Relaxed structures from a DFT study of these cases:
- a regular Si-Si bond with added 2 F near the interface of SiO2 on Si(001) (model 2)
- a regular Si-Si bond near the interface of SiO2 on Si(001) (model 2)

They can include metastable forms and reference structures, such as a clean host or a free molecule. Learned potentials proposed many of the starting structures, and made any amorphous part.

A periodic cell (FH6O84Si167, net moment 1 μB), relaxed in HSE06:
258
Lattice="12.1738 0 0 0 12.1738 0 0.0833 -0.0539 29.9199" pbc="T T T"
H 12.067 8.147 0.056
Si 9.023 6.929 0.225
Si 7.019 10.739 0.541
Si 4.091 5.239 0.677
O 7.808 7.908 0.683
Si 0.918 0.399 0.831
O 8.572 5.552 0.937
Si 10.039 2.999 1.103
O 3.864 6.786 1.081
Si 11.118 7.733 1.1
H 3.514 1.216 1.155
Si 4.901 1.743 1.234
Si 12.172 4.09 1.234
O 2.033 11.422 1.156
Si 10.899 11.628 1.275
Si 7.281 8.838 1.943
O 2.97 9.091 1.889
Si 6.141 0.039 2.219
Si 8.714 4.578 2.244
Si 1.112 2.328 2.303
Si 4.725 3.745 2.373
Si 3.52 7.645 2.424
Si 9.907 1.137 2.488
Si 12.024 6.06 2.476
Si 10.965 9.632 2.467
Si 2.497 10.553 2.458
Si 6.72 4.261 3.543
Si 5.564 8.001 3.515
Si 7.917 0.653 3.641
Si 8.994 9.189 3.61
Si 4.343 11.486 3.613
Si 2.941 2.993 3.677
Si 1.771 6.67 3.707
Si 10.245 5.453 3.827
Si 0.613 10.196 3.815
Si 11.629 1.804 3.878
Si 6.106 6.119 4.894
Si 3.662 1.149 4.967
Si 7.294 2.468 4.991
Si 2.366 4.826 5.042
Si 9.591 7.355 5.021
Si 4.919 9.71 5.021
Si 8.471 10.985 5.021
Si 0.018 12.074 5.101
Si 10.953 3.649 5.156
Si 1.198 8.419 5.173
Si 5.472 1.822 6.344
Si 4.267 5.467 6.295
Si 1.866 0.513 6.373
Si 9.094 3.029 6.425
Si 7.828 6.699 6.399
Si 11.441 7.899 6.393
Si 3.087 9.082 6.406
Si 6.684 10.354 6.407
Si 10.317 11.531 6.399
Si 0.598 4.262 6.483
Si 6.079 0.009 7.735
Si 1.21 2.345 7.707
Si 4.866 3.652 7.702
Si 3.67 7.257 7.737
Si 9.723 1.185 7.752
Si 8.475 4.873 7.757
Si 12.081 6.1 7.761
Si 7.264 8.524 7.766
Si 10.922 9.725 7.775
Si 2.471 10.908 7.77
Si 3.036 2.942 9.018
Si 1.756 6.774 9.029
Si 7.907 0.577 9.101
Si 11.567 1.774 9.103
Si 6.669 4.237 9.124
Si 10.297 5.457 9.143
Si 5.453 7.914 9.134
Si 9.098 9.118 9.121
Si 0.611 10.33 9.11
Si 4.282 11.57 9.118
Si 1.834 4.671 9.983
Si 10.845 3.565 10.439
Si 3.651 1.198 10.49
Si 7.25 2.371 10.456
Si 6.199 6.129 10.463
Si 9.755 7.327 10.481
Si 1.238 8.541 10.502
Si 4.88 9.761 10.482
Si 8.526 10.948 10.482
Si 12.18 12.134 10.493
F 3.259 5.103 11.234
Si 9.057 2.934 11.808
Si 0.452 4.205 11.778
Si 11.565 7.947 11.845
Si 6.703 10.377 11.836
Si 1.844 0.562 11.859
Si 5.47 1.791 11.864
Si 7.975 6.75 11.873
Si 3.066 9.194 11.856
Si 10.363 11.502 11.86
Si 4.63 5.6 12.082
Si 1.256 2.452 13.109
Si 8.528 4.818 13.094
Si 12.141 6.073 13.111
Si 9.719 1.133 13.201
Si 3.752 7.427 13.225
Si 7.381 8.624 13.219
Si 5.013 3.627 13.267
Si 10.999 9.73 13.312
Si 2.441 10.951 13.335
Si 6.042 12.132 13.261
Si 11.616 1.796 14.431
Si 1.83 6.735 14.36
Si 3.095 3.061 14.475
Si 10.3 5.427 14.458
Si 7.89 0.515 14.593
Si 6.829 4.258 14.596
Si 5.58 8.021 14.567
Si 9.162 9.176 14.7
Si 4.276 11.51 14.743
Si 0.619 10.35 14.752
Si 2.568 4.993 15.679
Si 10.997 3.596 15.767
Si 6.393 6.221 15.828
Si 3.677 1.303 15.934
Si 7.449 2.417 15.889
Si 9.426 7.118 15.853
Si 12.176 0.15 15.998
Si 1.179 8.348 15.95
Si 4.885 9.611 16.154
Si 8.513 10.991 16.154
O 7.903 6.673 16.447
Si 0.633 4.492 16.93
Si 4.247 6.051 17.008
Si 11.507 7.293 17.104
Si 10.14 0.271 17.235
Si 5.572 1.994 17.189
Si 9.4 2.592 17.195
Si 1.811 0.936 17.325
Si 3.227 8.23 17.279
O 12.137 5.858 17.567
Si 6.777 9.996 17.563
O 5.328 3.365 18.026
H 2.188 11.988 18.221
O 5.966 0.87 18.282
Si 1.482 3.022 18.498
O 11.346 8.081 18.505
O 9.176 3.369 18.647
Si 4.289 4.421 18.672
O 2.992 8.495 18.887
O 2.916 3.623 19.01
Si 6.027 11.628 19.04
O 9.939 10.164 19.164
O 8.852 7.859 19.415
Si 7.305 8.416 19.359
Si 10.515 11.655 19.392
O 6.27 7.156 19.503
Si 10.265 8.641 19.538
O 4.549 11.338 19.641
O 0.509 2.956 19.791
O 12.08 11.696 19.854
O 4.909 4.948 20.066
Si 8.939 3.218 20.245
O 7.066 11.73 20.281
O 7.927 1.994 20.507
Si 2.942 8.305 20.496
O 9.662 0.072 20.636
Si 5.402 6.37 20.643
H 7.102 9.231 20.578
O 2.345 0.011 20.802
O 1.452 7.876 20.947
Si 8.146 0.483 21.031
O 10.349 2.894 20.955
O 8.277 4.504 20.978
O 4.084 7.255 20.988
O 10.996 8.648 20.966
Si 3.661 11.246 20.981
Si 11.932 2.767 21.197
O 3.233 9.715 21.206
Si 0.769 12.108 21.173
Si 12.208 7.897 21.727
O 0.206 1.324 21.761
O 11.711 6.368 21.825
O 6.334 5.995 21.92
O 4.547 11.685 22.246
O 0.151 3.857 22.301
Si 7.359 4.787 22.298
O 0.643 10.988 22.299
H 7.983 0.361 22.48
O 6.594 3.419 22.735
Si 12.012 5.282 22.966
O 0.128 8.634 23.174
O 8.255 5.212 23.583
Si 12.226 10.207 23.562
O 4.983 1.563 23.726
O 1.143 5.792 23.742
Si 4.607 0.002 23.776
O 10.713 10.735 23.8
O 10.814 5.282 24.028
Si 6.115 2.643 24.075
O 3.159 11.924 24.449
Si 9.422 4.782 24.626
O 5.724 11.395 24.626
O 7.331 1.866 24.823
O 9.549 3.171 24.752
O 8.208 10.618 24.783
O 0.975 10.497 24.863
O 3.224 5.215 25.024
O 5.592 6.351 24.953
O 6.315 8.873 24.962
Si 9.725 11.086 25.031
O 5.47 3.74 25.056
O 9.65 0.528 25.222
Si 1.644 5.401 25.21
Si 8.828 1.908 25.447
Si 6.726 10.382 25.357
Si 4.734 5.091 25.492
Si 2.385 10.985 25.502
O 0.969 3.978 25.628
Si 6.03 7.593 25.885
O 3.301 9.714 25.899
O 9.185 5.457 26.08
O 1.273 6.615 26.217
O 10.309 10.181 26.231
O 2.893 2.447 26.582
O 7.356 7.23 26.73
O 0.435 1.559 26.842
Si 1.363 2.91 26.788
O 4.835 7.899 26.925
O 2.129 11.76 26.891
O 8.757 2.204 27.029
O 6.661 10.536 26.985
O 4.73 5.142 27.106
H 3.606 2.646 27.194
Si 8.256 6.013 27.283
Si 3.72 8.992 27.294
O 12.014 8.504 27.508
Si 1.083 7.43 27.603
Si 11.121 9.873 27.581
Si 0.887 0.231 27.686
O 7.289 4.798 27.766
O 2.417 8.294 27.939
O 11.995 11.207 27.864
O 5.409 2.905 28.094
O 1.128 3.699 28.162
Si 5.755 4.494 28.155
O 5.481 0.281 28.275
O 4.419 10.035 28.328
Si 5.825 10.859 28.363
O 9.275 0.148 28.522
Si 8.857 1.709 28.547
O 9.117 6.579 28.536
O 0.908 6.282 28.749
O 9.996 9.785 28.765
Si 5.841 1.659 29.05
O 1.254 0.733 29.183
O 7.433 1.801 29.296
Si 1.288 4.791 29.317
O 9.844 2.645 29.415
O 5.462 5.115 29.606
Si 9.385 11.084 29.598
O 2.852 4.723 29.785

A periodic cell (FH6O84Si167, net moment 1 μB), relaxed in HSE06:
258
Lattice="12.1738 0 0 0 12.1738 0 0.0833 -0.0539 29.9199" pbc="T T T"
H 12.101 8.157 0.066
Si 9.052 6.928 0.223
Si 7.038 10.733 0.54
Si 4.111 5.227 0.678
O 7.833 7.896 0.691
Si 0.935 0.383 0.835
O 8.619 5.545 0.936
Si 10.073 2.989 1.101
O 3.889 6.773 1.085
Si 11.145 7.736 1.102
H 3.532 1.198 1.152
Si 4.918 1.726 1.238
Si 0.026 4.082 1.233
O 2.048 11.41 1.179
Si 10.925 11.611 1.292
Si 7.316 8.837 1.945
O 2.981 9.076 1.892
Si 6.162 0.024 2.226
Si 8.749 4.564 2.24
Si 1.134 2.313 2.296
Si 4.745 3.73 2.374
Si 3.545 7.635 2.425
Si 9.937 1.129 2.492
Si 12.04 6.054 2.471
Si 11.003 9.62 2.498
Si 2.522 10.536 2.473
Si 6.754 4.245 3.522
Si 5.596 8.003 3.502
Si 7.943 0.652 3.636
Si 9.027 9.178 3.63
Si 4.362 11.464 3.629
Si 2.958 2.966 3.668
Si 1.787 6.656 3.695
Si 10.271 5.443 3.834
Si 11.659 1.799 3.884
Si 0.655 10.192 3.86
Si 6.155 6.117 4.848
Si 3.687 1.134 4.978
Si 7.315 2.462 4.99
Si 2.374 4.804 5.013
Si 9.623 7.338 5.047
Si 4.954 9.681 5.045
Si 8.5 10.992 5.017
Si 0.054 12.084 5.139
Si 10.98 3.642 5.168
Si 1.232 8.375 5.203
Si 4.301 5.454 6.178
Si 5.495 1.808 6.341
Si 1.9 0.542 6.418
Si 9.112 3.027 6.426
Si 7.842 6.693 6.409
Si 11.477 7.881 6.433
Si 3.115 9.06 6.432
Si 6.721 10.366 6.407
Si 10.335 11.536 6.41
Si 0.624 4.263 6.494
Si 6.1 0.007 7.741
Si 4.877 3.644 7.679
Si 9.734 1.191 7.764
Si 1.246 2.379 7.775
Si 8.486 4.861 7.764
Si 12.093 6.081 7.813
Si 7.316 8.551 7.759
Si 10.947 9.73 7.785
Si 2.494 10.892 7.794
Si 3.745 7.039 7.91
F 4.188 5.665 8.883
Si 7.917 0.588 9.113
Si 11.572 1.787 9.118
Si 3.05 3.045 9.109
Si 6.677 4.251 9.118
Si 1.711 6.767 9.144
Si 5.518 8.032 9.146
Si 9.125 9.129 9.132
Si 0.613 10.356 9.122
Si 4.29 11.601 9.125
Si 10.286 5.459 9.159
Si 3.651 1.224 10.49
Si 7.282 2.397 10.459
Si 10.928 3.604 10.465
Si 2.395 4.892 10.46
Si 6.107 6.135 10.475
Si 9.722 7.323 10.497
Si 1.186 8.576 10.534
Si 4.873 9.814 10.514
Si 8.526 10.954 10.492
Si 12.185 12.154 10.513
Si 9.104 2.965 11.811
Si 0.574 4.254 11.796
Si 4.26 5.504 11.81
Si 1.851 0.575 11.874
Si 5.475 1.81 11.86
Si 7.91 6.747 11.861
Si 11.522 7.955 11.874
Si 3.039 9.198 11.864
Si 6.701 10.399 11.858
Si 10.358 11.513 11.872
Si 1.235 2.448 13.136
Si 8.496 4.831 13.087
Si 12.108 6.078 13.133
Si 3.681 7.348 13.14
Si 9.703 1.145 13.208
Si 4.896 3.68 13.164
Si 7.348 8.619 13.22
Si 6.029 -0.02 13.268
Si 10.965 9.738 13.334
Si 2.423 10.953 13.345
Si 11.59 1.798 14.445
Si 1.791 6.752 14.369
Si 3.075 3.05 14.48
Si 6.736 4.275 14.518
Si 10.261 5.43 14.463
Si 5.511 7.976 14.503
Si 7.867 0.533 14.6
Si 9.122 9.183 14.708
Si 4.26 11.512 14.744
Si 0.594 10.356 14.765
Si 2.538 4.993 15.669
Si 7.396 2.455 15.849
Si 10.965 3.603 15.77
Si 6.35 6.216 15.795
Si 3.656 1.299 15.944
Si 9.391 7.122 15.855
Si 12.145 0.155 16.011
Si 1.151 8.355 15.966
Si 4.854 9.58 16.109
Si 8.477 10.998 16.157
O 7.86 6.667 16.42
Si 0.607 4.494 16.928
Si 4.221 6.043 16.999
Si 11.476 7.293 17.11
Si 10.098 0.282 17.238
Si 5.553 1.999 17.182
Si 9.347 2.608 17.178
Si 1.788 0.935 17.33
Si 3.206 8.225 17.273
Si 6.737 9.974 17.539
O 12.109 5.858 17.568
O 5.305 3.35 18.05
O 5.992 0.861 18.244
H 2.16 11.988 18.227
Si 1.458 3.023 18.495
O 11.321 8.072 18.517
O 9.13 3.369 18.639
Si 4.266 4.42 18.674
O 2.998 8.503 18.883
O 2.888 3.629 19.01
Si 6.009 11.623 19.012
O 9.928 10.167 19.163
O 8.827 7.869 19.427
Si 7.277 8.414 19.351
Si 10.493 11.663 19.394
O 6.253 7.146 19.504
Si 10.244 8.645 19.546
O 4.527 11.376 19.624
O 0.485 2.951 19.788
O 12.059 11.702 19.855
O 4.876 4.951 20.072
Si 8.909 3.213 20.239
O 7.056 11.716 20.248
O 7.901 1.988 20.511
Si 2.938 8.319 20.49
O 9.641 0.069 20.645
Si 5.382 6.369 20.646
H 7.058 9.236 20.562
O 2.327 0.025 20.802
O 10.324 2.893 20.942
O 1.443 7.898 20.935
Si 8.118 0.473 21.02
O 8.253 4.501 20.975
O 4.073 7.266 20.996
O 10.977 8.65 20.974
Si 3.649 11.266 20.969
Si 11.905 2.765 21.191
O 3.232 9.731 21.195
Si 0.751 12.114 21.172
Si 12.202 7.904 21.72
O 0.179 1.325 21.763
O 11.719 6.371 21.82
O 6.314 5.99 21.924
O 4.543 11.7 22.232
O 0.127 3.854 22.296
Si 7.345 4.786 22.299
O 0.638 10.991 22.298
H 7.935 0.339 22.466
O 6.587 3.417 22.745
Si 12.01 5.282 22.961
O 0.13 8.633 23.171
O 8.252 5.21 23.579
Si 12.229 10.204 23.56
O 4.986 1.557 23.738
O 1.148 5.774 23.738
Si 4.609 -0.005 23.767
O 10.717 10.73 23.805
O 10.812 5.29 24.025
Si 6.117 2.637 24.084
O 3.162 11.913 24.442
Si 9.422 4.784 24.62
O 5.725 11.378 24.61
O 7.336 1.861 24.829
O 9.551 3.173 24.753
O 8.213 10.616 24.782
O 0.979 10.49 24.863
O 3.231 5.213 25.033
O 5.604 6.337 24.962
O 6.325 8.861 24.961
Si 9.728 11.083 25.032
O 5.473 3.729 25.071
O 9.657 0.526 25.221
Si 1.648 5.39 25.207
Si 6.73 10.374 25.349
Si 8.836 1.906 25.447
Si 4.74 5.082 25.502
Si 2.392 10.975 25.496
O 0.977 3.965 25.629
Si 6.039 7.585 25.888
O 3.309 9.705 25.895
O 9.189 5.46 26.076
O 1.272 6.604 26.214
O 10.309 10.18 26.238
O 2.907 2.44 26.577
O 7.362 7.229 26.741
O 0.449 1.549 26.85
Si 1.377 2.9 26.788
O 4.841 7.891 26.925
O 2.142 11.75 26.887
O 8.773 2.193 27.032
O 6.664 10.531 26.977
O 4.74 5.132 27.117
H 3.618 2.628 27.194
Si 8.268 6.012 27.285
Si 3.727 8.985 27.29
O 12.018 8.494 27.505
Si 1.089 7.421 27.599
Si 11.13 9.865 27.581
Si 0.902 0.217 27.687
O 7.305 4.793 27.769
O 2.422 8.286 27.933
O 12.01 11.195 27.864
O 5.431 2.894 28.1
O 1.149 3.689 28.163
Si 5.773 4.485 28.159
O 5.495 0.271 28.28
O 4.427 10.027 28.327
Si 5.834 10.849 28.359
O 9.31 0.142 28.537
O 9.135 6.577 28.535
Si 8.88 1.701 28.55
O 0.919 6.274 28.747
O 10.012 9.775 28.773
Si 5.863 1.647 29.054
O 1.274 0.71 29.187
O 7.455 1.784 29.3
Si 1.309 4.784 29.314
O 9.866 2.641 29.415
O 5.485 5.102 29.613
Si 9.407 11.074 29.607
O 2.873 4.721 29.78
